Relaxed point defects in Bi25GaO39 (P1)

Each is one defect in a periodic cell, named by the atoms that it adds and removes. Nearby atoms may have rearranged, and its site needn't be the most stable one. Unless it was free, the lattice is the bulk crystal's, which may come from another functional.

O in place of one Bi atom (Bi49Ga2O79, charge +2, atomic moments summing to 0.9 μB), loosely relaxed in r2SCAN:
130
Lattice="5.8834 8.3751 -0.0435 -0.0551 -0.1113 14.4032 11.8738 -8.4219 0.0035" pbc="T T T"
Bi 8.865 0.002 0.022
Bi 10.891 3.144 0.141
Bi 13.915 -5.321 0.172
Bi 13.892 -1.41 0.251
Bi 5.104 -1.384 0.355
O 11.764 -5.8 0.469
O 8.739 2.615 0.455
O 9.889 -3.464 1.331
Ga 8 -3.392 1.35
O 13.5 -3.387 1.276
O 16.356 -1.569 1.289
O 15.089 1.758 1.284
O 6.179 1.872 1.344
Ga 5.043 5.058 1.276
O 10.532 5.056 1.312
O 7.431 -1.602 1.399
O 6.921 4.971 1.41
O 13.345 -0.721 2.15
O 4.485 -0.621 2.199
Bi 10.808 -5.481 2.302
Bi 7.824 2.986 2.288
Bi 13.163 1.492 2.395
Bi 4.272 1.566 2.438
Bi 2.015 -1.444 2.743
Bi 10.873 -1.444 2.727
O 4.324 4.247 2.822
O 7.327 -4.251 2.869
O 8.659 0.854 3.045
O 11.673 -7.544 3.051
O 13.38 -5.454 3.136
O 10.423 2.94 3.135
Bi 14.025 -3.458 3.38
Bi 5.182 -3.454 3.487
Bi 7.32 -0.636 3.638
Bi 16.179 -0.638 3.571
O 11.781 -2.893 3.936
O 8.809 5.511 3.93
O 11.58 0.241 4.006
O 14.545 1.399 3.976
O 5.626 1.519 4.048
O 2.7 0.273 4.072
O 6.157 6.626 4.105
O 9.159 -1.751 4.157
Bi 10.151 1.588 4.738
Bi 1.269 1.63 4.765
Bi 5.886 4.546 4.793
Bi 8.887 -3.889 4.91
O 3.191 2.464 5.65
O 16.191 0.131 5.769
O 12.062 2.301 5.779
O 7.205 -3.057 5.853
O 7.178 0.136 5.86
Bi 4.815 0.947 5.938
O 10.173 4.311 5.922
O 4.237 5.351 5.851
O 13.162 -4.042 6.046
Bi 13.852 0.928 5.98
Bi 11.976 -2.305 6.248
Bi 8.971 6.021 6.296
O 10.244 -3.391 6.642
O 7.195 4.949 6.597
O 8.808 -5.66 6.716
O 5.619 2.657 6.883
Bi 3.075 4.06 7.116
Bi 11.82 3.937 7.191
Bi 7.634 -1.227 7.383
Bi 16.654 -1.106 7.387
Bi 7.708 2.571 7.454
Bi 10.841 -5.697 7.593
O 14.656 -1.79 7.675
O 5.635 -1.806 7.759
Bi 10.792 0.49 8.307
O 2.179 0.442 8.535
O 16.195 0.737 8.519
O 9.117 5.61 8.508
O 11.988 -2.307 8.567
O 3.536 0.607 8.635
O 7.411 0.684 8.586
O 12.862 0.66 8.618
O 10.379 2.53 8.56
O 12.646 -5.618 9.271
O 9.941 -4.941 9.301
O 7.192 3.341 9.353
Bi 13.752 -1.364 9.54
O 1.618 -0.172 9.625
Bi 7.207 5.499 9.607
Bi 4.821 -1.713 9.732
Bi 10.127 -2.839 9.779
Bi 13.65 2.703 9.9
Bi 4.852 2.786 9.976
O 14.599 -3.396 10.247
O 10.218 -0.107 10.232
O 5.628 -3.624 10.309
O 16.293 -1.318 10.382
O 7.187 -1.417 10.462
Bi 10.825 -7.669 10.745
Bi 7.768 0.557 10.798
Bi 10.137 3.304 10.939
Bi 13.247 -4.721 10.976
O 14.636 1.235 11.072
O 11.584 -3.261 11.248
O 5.628 1.263 11.179
O 5.611 4.37 11.24
O 8.581 5.471 11.194
O 8.57 -4.084 11.343
O 12.038 2.285 11.43
O 3.109 2.461 11.379
Bi 11.763 0.2 12.134
Bi 3.039 0.329 12.222
Bi 4.304 5.736 12.197
Bi 7.195 -2.857 12.321
O 6.193 6.597 12.923
O 13.232 -4.155 12.994
O 9.085 -1.885 13.043
O 1.304 1.184 13.03
O 10.243 4.282 12.972
O 16.082 0.218 13.107
O 10.126 1.1 13.05
O 7.124 0.231 13.244
Bi 7.919 5.161 13.289
Bi 8.86 -6.364 13.535
Bi 10.707 -3.329 13.513
Bi 5.921 2.166 13.569
O 13.115 0.752 13.878
O 4.223 0.953 13.904
O 11.7 -1.565 14.031
O 2.93 -1.428 13.968
O 4.412 4.067 14.139
O 7.354 -4.356 14.2
Bi -0.031 -0.092 14.395

O in place of one Bi atom (Bi49Ga2O79, charge -2, atomic moments summing to 0.8 μB), loosely relaxed in r2SCAN:
130
Lattice="5.8834 8.3751 -0.0435 -0.0551 -0.1113 14.4032 11.8738 -8.4219 0.0035" pbc="T T T"
Bi 8.907 -0.015 -0.013
Bi 13.838 -5.26 0.092
Bi 0.04 -0.029 0.072
Bi 4.916 -1.345 0.234
Bi 10.887 3.176 0.155
Bi 13.843 -1.44 0.283
O 11.702 -5.816 0.465
O 8.741 2.647 0.456
Ga 8.018 -3.382 1.328
O 13.45 -3.391 1.349
O 6.183 1.833 1.325
O 15.048 1.772 1.328
Ga 4.989 5.027 1.295
O 10.476 5.041 1.334
O 9.884 -3.498 1.422
O 7.543 -1.567 1.36
O 16.349 -1.596 1.373
O 6.861 4.914 1.394
O 13.307 -0.703 2.168
O 4.457 -0.646 2.158
Bi 10.773 -5.457 2.3
Bi 4.245 1.557 2.348
Bi 7.773 2.97 2.277
Bi 13.138 1.504 2.401
Bi 10.822 -1.495 2.695
Bi 7.883 6.918 2.714
O 7.263 -4.239 2.81
O 4.27 4.173 2.807
O 8.642 0.832 3.005
O 11.648 -7.573 3.07
O 13.377 -5.488 3.197
O 10.407 2.925 3.175
Bi 14.026 -3.5 3.449
Bi 5.151 -3.455 3.473
Bi 7.296 -0.677 3.524
Bi 16.174 -0.676 3.599
O 11.746 -2.896 3.937
O 11.5 0.196 4.03
O 2.69 0.259 4.035
O 5.588 1.534 3.971
O 14.465 1.457 4.027
O 8.802 5.519 3.955
O 9.106 -1.781 4.115
O 6.156 6.647 4.123
Bi 10.085 1.548 4.739
Bi 1.251 1.572 4.791
Bi 5.856 4.537 4.901
Bi 8.894 -3.931 4.955
O 7.181 -3.094 5.835
O 7.155 0.083 5.769
O 16.128 0.104 5.799
O 11.953 2.261 5.832
O 3.11 2.395 5.764
O 4.21 5.417 5.825
Bi 4.871 0.981 5.896
O 13.137 -3.988 5.96
Bi 13.82 0.974 6.041
O 10.14 4.363 6.027
Bi 11.969 -2.248 6.222
Bi 3.102 -2.268 6.405
O 10.19 -3.269 6.616
O 7.186 5.061 6.616
O 5.733 2.721 6.714
O 8.706 -5.59 6.762
Bi 11.831 3.934 7.226
Bi 16.611 -1.25 7.316
Bi 7.669 -1.224 7.305
Bi 2.818 3.927 7.304
Bi 7.791 2.71 7.515
Bi 10.99 -5.742 7.567
O 14.596 -1.77 7.744
O 5.691 -1.87 7.754
Bi 10.837 0.525 8.302
O 3.165 0.715 8.418
O 13.015 -5.373 8.497
O 11.95 -2.248 8.528
O 7.562 0.717 8.499
O 16.491 0.712 8.53
O 4.513 0.698 8.628
O 10.314 2.553 8.565
O 9.061 5.785 8.565
O 12.876 0.761 8.667
O 10.255 -4.947 9.365
O 7.161 3.382 9.377
Bi 10.108 -2.781 9.693
Bi 4.911 -1.629 9.721
Bi 13.777 -1.475 9.676
Bi 7.153 5.753 9.727
Bi 13.753 2.654 9.941
Bi 4.887 2.832 9.94
O 10.226 -0.117 10.194
O 5.628 -3.589 10.276
O 14.471 -3.497 10.255
O 7.202 -1.358 10.385
O 16.134 -1.409 10.4
O 1.209 -0.435 10.505
Bi 11.046 -7.876 10.743
Bi 7.833 0.605 10.715
Bi 13.076 -4.966 10.766
Bi 10.121 3.385 10.94
O 5.725 1.323 11.144
O 11.519 -2.881 11.232
O 14.61 1.213 11.175
O 3.068 2.324 11.231
O 5.587 4.371 11.349
O 8.541 5.443 11.268
O 8.64 -4.057 11.357
O 12.039 2.344 11.37
Bi 2.791 0.248 11.951
Bi 11.804 0.257 12.1
Bi 7.252 -2.847 12.341
Bi 4.182 5.609 12.294
O 13.166 -4.066 12.998
O 9.099 -1.844 13.014
O 1.242 1.122 13.047
O 10.155 1.146 13.022
O 10.242 4.313 12.991
O 6.056 6.472 13.103
O 16.059 0.13 13.227
O 7.16 0.218 13.203
Bi 10.848 -3.325 13.294
Bi 7.79 5.059 13.335
Bi 8.942 -6.432 13.489
Bi 5.862 2.009 13.489
O 4.24 0.773 13.93
O 13.135 0.765 13.87
O 11.684 -1.54 14.024
O 2.761 -1.538 14.082
O 7.334 -4.282 14.166
O 4.295 4.084 14.154

O in place of one Bi atom (Bi49Ga2O79, charge -4, atomic moments summing to 0.9 μB), loosely relaxed in r2SCAN:
130
Lattice="5.8834 8.3751 -0.0435 -0.0551 -0.1113 14.4032 11.8738 -8.4219 0.0035" pbc="T T T"
Bi 8.957 -0.022 0.027
Bi 5.903 8.337 -0.005
Bi 13.876 -5.253 0.161
Bi 10.93 3.213 0.192
Bi 13.895 -1.452 0.305
Bi 4.94 -1.387 0.281
O 11.739 -5.889 0.528
O 8.765 2.579 0.484
O 16.278 -1.657 1.303
O 15.076 1.756 1.342
O 6.854 4.919 1.284
Ga 4.974 4.977 1.276
Ga 8.036 -3.354 1.419
O 13.479 -3.375 1.364
O 7.52 -1.541 1.408
O 6.166 1.787 1.385
O 10.456 5.027 1.357
O 9.913 -3.431 1.502
O 4.427 -0.698 2.186
O 13.352 -0.671 2.164
Bi 7.792 2.928 2.292
Bi 10.895 -5.606 2.419
Bi 13.151 1.519 2.416
Bi 4.212 1.501 2.52
Bi 7.825 6.917 2.627
Bi 10.83 -1.536 2.691
O 4.319 4.104 2.804
O 7.319 -4.196 2.934
O 11.589 -7.672 3.011
O 8.604 0.882 3.07
O 13.331 -5.548 3.209
O 10.386 2.963 3.202
Bi 13.99 -3.606 3.509
Bi 5.029 -3.393 3.588
Bi 16.11 -0.757 3.565
Bi 7.274 -0.637 3.623
O 8.722 5.488 3.847
O 6.077 6.515 3.946
O 11.791 -2.886 3.965
O 2.669 0.189 4.027
O 11.542 0.254 3.991
O 14.488 1.449 4.032
O 9.143 -1.751 4.138
O 5.555 1.43 4.109
Bi 10.151 1.578 4.776
Bi 5.85 4.434 4.835
Bi 8.903 -3.918 4.901
Bi 1.275 1.354 5.069
O 16.141 0.082 5.73
O 7.282 0.118 5.831
O 4.233 5.331 5.77
O 7.247 -3.047 5.855
O 3.094 2.295 5.92
O 12.016 2.276 5.868
O 10.171 4.424 5.911
O 13.194 -3.967 6
Bi 13.888 0.972 6.057
Bi 4.838 0.955 6.209
Bi 12.006 -2.237 6.272
Bi 2.857 -2.004 6.365
O 1.213 -0.428 6.547
O 10.253 -3.313 6.621
O 7.2 4.99 6.593
O 5.781 2.754 6.7
O 8.802 -5.609 6.755
Bi 16.927 -1.145 7.229
Bi 11.781 4.034 7.163
Bi 7.799 -1.207 7.333
Bi 2.915 4.1 7.343
Bi 7.829 2.752 7.477
Bi 11.045 -5.674 7.578
O 14.577 -1.926 7.713
O 5.792 -1.738 7.765
Bi 10.838 0.598 8.292
O 10.669 -7.657 8.548
O 7.773 0.717 8.537
O 13.083 -5.245 8.557
O 11.929 -2.251 8.56
O 3.128 -2.249 8.588
O 4.607 0.915 8.552
O 10.331 2.625 8.576
O 12.888 0.778 8.678
O 7.117 3.359 9.335
O 10.269 -4.938 9.385
Bi 13.794 -1.47 9.588
Bi 4.926 -1.357 9.643
Bi 10.112 -2.771 9.741
Bi 7.139 5.877 9.737
Bi 4.968 2.628 9.905
Bi 7.862 -5.68 9.98
O 10.266 -0.101 10.189
O 5.571 -3.379 10.336
O 14.479 -3.47 10.351
O 16.148 -1.391 10.449
O 7.31 -1.325 10.465
O 1.214 -0.395 10.499
Bi 11.011 -7.84 10.75
Bi 13.097 -4.972 10.79
Bi 7.982 0.629 10.757
Bi 10.125 3.54 10.957
O 5.812 1.244 11.19
O 14.619 1.272 11.174
O 3.105 2.266 11.174
O 11.52 -2.91 11.274
O 5.51 4.324 11.253
O 8.513 5.474 11.267
O 8.608 -4.024 11.356
O 12.034 2.414 11.362
Bi 2.819 0.213 12.007
Bi 11.858 0.316 12.111
Bi 4.121 5.575 12.214
Bi 7.245 -2.76 12.315
O 9.128 -1.837 13.022
O 10.169 1.125 13.024
O 10.25 4.342 13.028
O 6.05 6.458 13.024
O 13.176 -4.076 13.055
O 1.263 1.116 13.056
O 16.055 0.184 13.205
O 7.207 0.202 13.255
Bi 10.87 -3.302 13.354
Bi 7.744 5.061 13.366
Bi 8.946 -6.358 13.566
Bi 5.882 1.979 13.573
O 4.25 0.729 13.907
O 13.128 0.846 13.882
O 11.71 -1.514 14.039
O 2.765 -1.551 14.084
O 4.279 4.011 14.147
O 7.334 -4.285 14.265

Ga in place of one O atom (Bi50Ga3O77, charge +1), loosely relaxed in r2SCAN:
130
Lattice="5.8834 8.3751 -0.0435 -0.0551 -0.1113 14.4032 11.8738 -8.4219 0.0035" pbc="T T T"
Bi 0.049 -0.008 0.026
Bi 8.882 0.021 0.002
Bi 13.893 -5.269 0.116
Bi 4.985 -1.395 0.245
Bi 13.874 -1.438 0.224
Bi 10.881 3.163 0.153
O 11.759 -5.818 0.479
O 8.721 2.631 0.453
Ga 7.983 -3.39 1.287
O 7.485 -1.58 1.316
O 16.371 -1.56 1.343
O 6.169 1.809 1.321
O 15.09 1.752 1.332
Ga 5 5.057 1.32
O 10.469 5.052 1.309
O 9.873 -3.478 1.376
O 13.491 -3.398 1.352
O 6.862 4.925 1.471
O 13.346 -0.756 2.131
O 4.499 -0.674 2.16
Bi 10.818 -5.489 2.306
Bi 7.761 2.93 2.287
Bi 10.75 -1.556 2.386
Bi 13.12 1.418 2.385
Bi 4.234 1.474 2.391
Bi 7.839 6.845 2.673
O 7.233 -4.228 2.784
O 4.221 4.276 2.84
O 8.637 0.796 2.984
O 11.647 -7.56 3.055
O 10.418 2.921 3.117
O 13.319 -5.429 3.304
Bi 5.135 -3.455 3.446
Bi 14.039 -3.449 3.416
Bi 7.269 -0.695 3.503
Bi 16.167 -0.675 3.562
O 11.671 -2.792 3.829
O 11.497 0.208 3.85
O 9.058 -1.931 3.911
O 8.761 5.451 3.926
O 2.698 0.245 3.991
O 14.453 1.382 4.03
O 5.574 1.502 4.009
O 6.146 6.645 4.124
Bi 10.105 1.543 4.677
Bi 8.726 -4.023 4.798
Bi 1.238 1.496 4.774
Bi 5.84 4.532 4.918
Bi 11.157 -1.708 5.665
O 7.119 -3.114 5.784
O 7.201 0.058 5.77
O 16.129 0.085 5.801
O 11.998 2.208 5.853
O 3.07 2.31 5.885
O 4.197 5.37 5.915
Bi 4.934 0.923 5.973
Bi 13.835 0.861 6.034
O 10.117 4.274 6.022
Bi 8.996 6.046 6.253
O 10.162 -3.454 6.429
O 7.208 5.016 6.612
O 5.797 2.674 6.727
O 8.756 -5.732 6.835
Ga 13.172 -2.69 7.077
Bi 11.821 3.909 7.215
Bi 7.68 -1.254 7.32
Bi 16.618 -1.224 7.364
Bi 10.849 -5.672 7.456
Bi 7.867 2.637 7.459
Bi 3.122 3.81 7.454
O 5.677 -1.803 7.729
O 14.555 -1.51 7.857
Bi 1.975 0.489 8.326
Bi 10.887 0.524 8.372
O 10.696 -7.616 8.541
O 7.584 0.687 8.509
O 9.009 5.96 8.528
O 13.386 -5.893 8.586
O 12.118 -2.285 8.632
O 10.363 2.558 8.573
O 4.01 0.699 8.72
O 12.911 0.749 8.821
O 10.38 -4.921 9.34
O 7.328 3.367 9.344
Bi 10.154 -2.795 9.744
Bi 4.878 -1.544 9.685
Bi 7.132 5.522 9.707
Bi 13.836 -1.43 9.913
Bi 4.884 2.606 9.939
Bi 13.719 2.657 9.927
O 14.481 -3.52 10.156
O 1.379 -0.15 10.226
O 5.625 -3.549 10.264
O 10.259 -0.1 10.272
O 7.316 -1.403 10.381
O 16.162 -1.354 10.371
Bi 7.878 0.572 10.737
Bi 10.945 -7.775 10.775
Bi 13.159 -4.95 10.925
Bi 10.145 3.42 10.94
O 14.679 1.234 11.115
O 5.726 1.135 11.186
O 8.554 5.444 11.243
O 8.714 -4.005 11.315
O 11.561 -2.847 11.286
O 5.68 4.302 11.314
O 12.08 2.347 11.393
O 3.18 2.384 11.374
Bi 2.934 0.274 12.108
Bi 11.769 0.267 12.118
Bi 7.271 -2.81 12.261
Bi 4.307 5.538 12.294
O 13.248 -4.075 12.997
O 9.121 -1.826 13.021
O 1.278 1.156 13.025
O 10.142 1.17 13.043
O 10.236 4.329 13.002
O 6.128 6.525 12.999
O 7.153 0.199 13.208
O 16.074 0.169 13.186
Bi 10.787 -3.314 13.298
Bi 7.857 5.075 13.309
Bi 5.901 2.016 13.5
Bi 8.915 -6.4 13.562
O 13.152 0.727 13.909
O 4.227 0.817 13.911
O 2.815 -1.507 14.046
O 7.352 -4.334 14.137
O 11.676 -1.593 14.131
O 4.362 4.12 14.16

Ga in place of one O atom (Bi50Ga3O77, charge +3), loosely relaxed in r2SCAN:
130
Lattice="5.8834 8.3751 -0.0435 -0.0551 -0.1113 14.4032 11.8738 -8.4219 0.0035" pbc="T T T"
Bi 5.929 8.272 -0.009
Bi 13.849 -5.245 0.084
Bi 8.824 0.108 0.116
Bi 5 -1.292 0.246
Bi 11.024 3.325 0.156
Bi 13.97 -1.442 0.343
O 11.685 -5.721 0.438
O 8.829 2.648 0.404
O 9.943 -3.42 1.26
O 13.496 -3.363 1.32
Ga 8.071 -3.226 1.272
O 7.559 -1.417 1.349
O 6.205 1.87 1.317
Ga 5.015 5.017 1.312
O 4.701 -3.294 1.358
O 16.339 -1.61 1.359
O 15.101 1.797 1.37
O 6.891 4.944 1.362
O 13.361 -0.664 2.197
O 4.479 -0.634 2.158
Bi 7.873 2.998 2.24
Bi 10.844 -5.426 2.323
Bi 13.172 1.526 2.448
Bi 4.262 1.558 2.42
Bi 2.005 -1.441 2.715
O 7.385 -4.062 2.81
Bi 10.916 -1.378 2.752
O 4.313 4.204 2.856
O 11.638 -7.519 3.036
O 8.695 0.88 3.008
O 13.381 -5.455 3.138
O 10.494 2.96 3.14
Bi 14.011 -3.468 3.463
Bi 5.213 -3.427 3.49
Bi 7.303 -0.557 3.595
Bi 16.166 -0.62 3.604
O 8.805 5.493 3.884
O 11.767 -2.863 3.952
O 2.693 0.269 4.006
O 5.628 1.491 4.012
O 9.159 -1.724 4.134
O 11.603 0.267 4.073
O 14.503 1.462 4.078
O 6.154 6.648 4.101
Bi 1.252 1.602 4.737
Bi 8.843 -3.79 4.822
Bi 10.178 1.639 4.8
Bi 5.825 4.528 4.759
O 3.146 2.342 5.745
O 12.094 2.452 5.689
O 4.163 5.356 5.746
O 7.185 -2.964 5.794
O 16.11 0.122 5.83
O 7.243 0.231 5.803
O 13.133 -4.094 5.947
Bi 4.878 0.929 5.965
Bi 13.67 0.923 6.002
O 10.142 4.337 6.001
Bi 8.927 6.051 6.174
Bi 11.946 -2.346 6.303
O 7.201 4.941 6.568
O 10.184 -3.434 6.667
O 5.657 2.706 6.787
O 8.662 -5.782 6.99
Bi 2.946 3.979 7.156
Bi 11.853 4.007 7.21
Bi 16.556 -1.301 7.295
Bi 7.704 -1.155 7.29
Bi 10.75 -5.905 7.419
Bi 7.729 2.673 7.375
O 14.535 -1.819 7.68
O 5.685 -1.745 7.692
Bi 1.867 0.486 8.288
O 7.412 0.731 8.541
O 8.936 6.022 8.513
O 13.422 -5.884 8.59
O 12.065 -2.677 8.588
Bi 10.718 0.489 8.599
O 3.922 0.646 8.623
O 16.456 0.612 8.55
O 10.48 2.629 8.575
O 12.845 0.568 8.889
O 7.241 3.352 9.321
O 10.37 -5.136 9.387
Bi 10.04 -3.051 9.373
Bi 4.712 -1.436 9.546
Bi 13.741 -1.611 9.631
Bi 7.053 5.508 9.735
Bi 13.72 2.58 9.889
Bi 4.68 2.668 9.858
O 14.537 -3.648 10.228
O 5.652 -3.416 10.213
O 1.327 -0.143 10.211
O 16.146 -1.462 10.422
O 8.04 -1.112 10.718
Bi 7.692 1.053 10.677
Bi 13.165 -5.094 10.845
Bi 16.771 0.498 10.755
Bi 10.21 3.494 10.842
O 5.595 1.153 11.037
O 8.593 -4.053 11.219
O 10.959 -2.301 11.232
O 14.607 1.215 11.225
O 8.505 5.447 11.23
O 5.567 4.245 11.263
O 3.109 2.283 11.356
O 12.103 2.445 11.445
Ga 9.641 -1.049 11.665
Bi 2.872 0.18 12.137
Bi 12.281 0.351 12.123
Bi 7.157 -2.918 12.239
Bi 4.197 5.519 12.223
O 10.125 0.527 12.551
O 13.199 -4.09 12.918
O 1.22 1.091 13.02
O 10.297 4.38 12.959
O 6.089 6.475 12.991
O 9.013 -1.944 13.234
O 7.175 0.345 13.223
O 16.03 0.165 13.268
Bi 7.859 5.066 13.33
Bi 10.89 -3.304 13.511
Bi 9.089 -6.331 13.627
Bi 5.819 2.107 13.563
O 4.199 0.809 13.903
O 11.813 -1.504 14.013
O 13.159 0.964 13.952
O 2.818 -1.509 14.054
O 7.27 -4.177 14.172
O 4.312 4.033 14.196

Ga in place of one O atom (Bi50Ga3O77, charge +5), relaxed in r2SCAN:
130
Lattice="5.8834 8.3751 -0.0435 -0.0551 -0.1113 14.4032 11.8738 -8.4219 0.0035" pbc="T T T"
Bi 5.976 8.283 -0.044
Bi 13.879 -5.216 0.101
Bi 8.853 0.135 0.061
Bi 4.953 -1.289 0.215
Bi 11.031 3.378 0.167
Bi 13.903 -1.376 0.332
O 11.678 -5.626 0.413
O 8.839 2.714 0.36
Ga 8.103 -3.144 1.242
O 9.959 -3.427 1.276
O 13.514 -3.347 1.323
O 7.645 -1.316 1.311
O 6.208 1.882 1.281
O 6.882 4.924 1.267
Ga 5.006 4.997 1.274
O 4.685 -3.274 1.393
O 16.417 -1.611 1.353
O 15.119 1.785 1.409
Bi 7.813 3.075 2.148
O 4.467 -0.639 2.153
O 13.367 -0.629 2.244
Bi 10.865 -5.428 2.323
Bi 4.269 1.568 2.4
Bi 13.119 1.564 2.399
Bi 2.075 -1.418 2.703
Bi 10.934 -1.372 2.744
O 7.398 -3.892 2.809
O 4.327 4.196 2.826
O 11.693 -7.543 2.968
O 8.734 0.908 2.959
O 13.414 -5.469 3.126
O 10.739 2.989 3.206
Bi 14.034 -3.48 3.453
Bi 5.236 -3.332 3.511
Bi 16.268 -0.712 3.46
Bi 7.326 -0.534 3.553
O 8.808 5.467 3.876
O 11.78 -2.856 3.958
O 2.708 0.256 4.016
O 11.575 0.33 4.038
O 5.628 1.515 4
O 9.152 -1.683 4.149
O 6.172 6.615 4.063
O 14.27 1.855 4.152
Bi 8.827 -3.802 4.738
Bi 1.24 1.588 4.718
Bi 10.054 1.638 4.65
Bi 5.82 4.486 4.764
O 4.15 5.333 5.716
O 7.139 -3.157 5.802
O 16.091 0.144 5.783
O 7.251 0.2 5.777
O 3.122 2.303 5.77
O 13.138 -4.133 5.919
Bi 13.819 0.798 5.914
Bi 4.867 0.92 5.941
O 10.175 4.312 6.017
Bi 8.926 6.025 6.164
Bi 11.943 -2.433 6.269
O 11.783 1.895 6.476
O 7.2 4.918 6.554
O 10.176 -3.495 6.671
O 5.628 2.71 6.76
O 8.615 -5.947 7.089
Bi 16.552 -1.296 7.248
Bi 2.948 3.953 7.153
Bi 7.683 -1.138 7.311
Bi 10.72 -5.917 7.418
Bi 5.933 -4.277 7.372
Bi 7.696 2.685 7.386
O 5.693 -1.817 7.702
O 14.523 -1.761 7.661
Bi 10.865 0.787 8.095
Bi 1.866 0.487 8.27
O 16.516 0.585 8.536
O 7.372 0.698 8.524
O 8.926 5.999 8.493
O 13.459 -5.884 8.605
O 12.133 -2.786 8.558
O 3.934 0.602 8.606
O 10.22 2.645 8.721
Bi 10.113 -3.033 9.323
O 12.501 0.622 9.31
O 7.154 3.352 9.31
O 10.318 -5.145 9.385
Bi 13.764 -1.697 9.646
Bi 4.672 -1.446 9.551
Bi 7.044 5.518 9.733
Bi 4.718 2.666 9.847
Bi 7.876 -5.68 9.984
O 5.624 -3.455 10.168
O 1.339 -0.14 10.204
O 14.54 -3.659 10.252
O 16.133 -1.48 10.409
O 8.183 -1.093 10.62
Bi 16.774 0.48 10.736
Bi 7.727 1.028 10.684
Bi 13.172 -5.131 10.863
O 5.629 1.154 11.04
Bi 10.185 3.531 10.958
O 11.041 -2.282 11.169
O 14.608 1.244 11.213
O 8.527 5.454 11.206
O 8.632 -4.026 11.254
O 5.563 4.251 11.261
O 3.138 2.287 11.367
O 12.151 2.556 11.569
Ga 9.677 -1.166 11.715
Bi 12.339 0.431 12.016
Bi 2.866 0.197 12.109
Bi 4.186 5.52 12.22
Bi 7.153 -2.932 12.266
O 10.142 0.527 12.289
O 13.199 -4.076 12.927
O 1.216 1.121 12.981
O 10.352 4.522 13.011
O 6.093 6.481 12.969
O 7.213 0.37 13.145
O 9.006 -1.959 13.267
O 16.049 0.161 13.268
Bi 7.837 5.079 13.318
Bi 5.806 2.103 13.502
Bi 10.941 -3.376 13.579
Bi 9.104 -6.361 13.657
O 4.206 0.798 13.891
O 13.19 0.912 13.961
O 2.78 -1.495 14.074
O 11.756 -1.537 14.127
O 7.257 -4.115 14.186
O 4.288 4.022 14.169

Ga in place of one O atom (Bi50Ga3O77, charge -1), loosely relaxed in r2SCAN:
130
Lattice="5.8834 8.3751 -0.0435 -0.0551 -0.1113 14.4032 11.8738 -8.4219 0.0035" pbc="T T T"
Bi 8.882 -0.04 0.038
Bi 5.92 8.34 -0.002
Bi 13.913 -5.317 0.102
Bi 10.899 3.11 0.158
Bi 5.007 -1.455 0.255
Bi 13.957 -1.372 0.254
O 11.783 -5.756 0.468
O 8.772 2.6 0.467
Ga 5.1 5.017 1.222
O 13.716 -3.39 1.255
O 7.49 -1.588 1.324
O 16.395 -1.629 1.331
O 6.233 1.774 1.284
O 6.965 4.91 1.327
O 10.546 5.006 1.339
O 9.211 -6.545 1.378
O 9.924 -3.456 1.442
Ga 8.048 -3.374 1.366
O 4.523 -0.73 2.147
O 13.46 -0.667 2.154
Bi 10.843 -5.445 2.316
Bi 7.782 2.923 2.273
Bi 4.294 1.459 2.398
Bi 13.179 1.503 2.445
Bi 10.969 -1.531 2.634
Bi 2.089 -1.488 2.713
O 4.457 4.098 2.721
O 7.349 -4.181 2.909
O 11.672 -7.563 3.014
O 13.617 -5.616 3.018
O 8.681 0.827 3.007
O 10.453 2.901 3.177
Bi 14.297 -3.611 3.315
Bi 5.193 -3.481 3.495
Bi 7.343 -0.667 3.599
Bi 16.211 -0.661 3.625
O 12.025 -2.983 3.72
O 8.792 5.45 3.945
O 9.224 -1.791 4.028
O 2.857 0.188 3.971
O 11.613 0.213 3.97
O 5.695 1.43 3.984
O 14.516 1.457 4.065
O 6.207 6.664 4.088
Bi 1.297 1.49 4.692
Bi 10.144 1.492 4.724
Bi 5.975 4.575 4.911
Bi 8.863 -3.781 5.032
Ga 12.027 -4.291 5.265
O 3.217 2.344 5.682
O 4.212 5.431 5.727
O 7.041 -2.982 5.799
O 7.348 0.095 5.787
O 16.216 0.115 5.819
O 11.996 2.295 5.857
Bi 4.964 0.997 5.967
Bi 13.786 0.979 6.052
O 10.088 4.303 6.074
Bi 3.158 -2.253 6.342
Bi 11.679 -2.012 6.559
O 7.184 5.168 6.63
O 5.829 2.751 6.711
O 9.615 -2.603 6.825
O 8.733 -5.605 6.871
Bi 14.599 -4.359 6.969
Bi 11.811 3.994 7.25
Bi 16.545 -1.293 7.338
Bi 7.646 -1.268 7.378
Bi 7.881 2.689 7.503
Bi 10.82 -5.83 7.646
O 5.537 -1.844 7.739
O 14.495 -1.668 7.699
Bi 1.928 0.528 8.299
O 13.228 -5.868 8.443
Bi 10.738 0.603 8.386
O 16.395 0.659 8.587
O 7.593 0.794 8.558
O 10.322 2.675 8.623
O 8.938 5.996 8.552
O 11.93 -2.404 8.676
O 3.957 0.76 8.68
O 12.799 0.767 8.737
O 7.266 3.446 9.349
O 10.265 -4.952 9.467
Bi 4.816 -1.54 9.708
Bi 13.765 -1.493 9.691
Bi 7.079 5.575 9.736
Bi 4.765 2.681 9.847
Bi 10.033 -2.794 9.863
Bi 13.674 2.651 9.95
O 14.444 -3.516 10.223
O 1.345 -0.066 10.216
O 5.578 -3.514 10.319
O 10.215 -0.105 10.299
O 16.115 -1.393 10.44
O 7.237 -1.363 10.46
Bi 7.817 0.616 10.779
Bi 16.737 0.555 10.837
Bi 13.081 -4.926 10.921
Bi 10.103 3.44 10.976
O 5.673 1.236 11.101
O 14.596 1.206 11.152
O 8.534 5.482 11.249
O 11.524 -2.903 11.336
O 3.118 2.376 11.316
O 5.598 4.316 11.27
O 8.597 -4.077 11.386
O 12.023 2.338 11.392
Bi 2.922 0.29 12.072
Bi 11.792 0.251 12.13
Bi 7.247 -2.802 12.341
Bi 4.226 5.522 12.267
O 13.255 -4.123 12.972
O 9.138 -1.867 13.043
O 1.254 1.114 13.017
O 10.266 4.323 13.036
O 6.091 6.51 13.01
O 10.163 1.125 13.076
O 7.162 0.16 13.208
O 16.048 0.187 13.231
Bi 7.816 5.082 13.34
Bi 10.852 -3.307 13.407
Bi 5.905 2.024 13.483
Bi 8.886 -6.314 13.578
O 4.233 0.822 13.865
O 13.128 0.817 13.909
O 11.748 -1.559 14.132
O 2.822 -1.529 14.07
O 4.457 4.036 14.088
O 7.41 -4.341 14.215
